Relaxed crystal structures

YCu2BS4 (I-42m), relaxed in HSE06:
{"group": "I-42m", "cell": {"a": 6.095, "c": 7.088}, "sites": [["Y", "2a", 0, 0, 0], ["Cu", "4d", 0, 0.5, 0.25], ["B", "2b", 0, 0, 0.5], ["S", "8i", 0.3175, 0.3175, 0.1527]]}

Cu2GaBS4 (I-42m), relaxed in HSE06:
{"group": "I-42m", "cell": {"a": 4.987, "c": 10.574}, "sites": [["Ga", "2a", 0, 0, 0], ["Cu", "4d", 0, 0.5, 0.25], ["B", "2b", 0, 0, 0.5], ["S", "8i", 0.2818, 0.2818, 0.113]]}

Cu4SiS4 (I-42m), relaxed in HSE06:
{"group": "I-42m", "cell": {"a": 5.542, "c": 10.262}, "sites": [["Si", "2a", 0, 0, 0], ["Cu", "4c", 0, 0.5, 0], ["Cu", "4e", 0, 0, 0.2979], ["S", "8i", 0.2151, 0.2151, 0.1302]]}

Cu2WS4 (I-42m), relaxed in HSE06:
{"group": "I-42m", "cell": {"a": 5.481, "c": 11.56}, "sites": [["W", "2a", 0, 0, 0], ["Cu", "4c", 0, 0.5, 0], ["S", "8i", 0.2328, 0.2328, 0.1117]]}
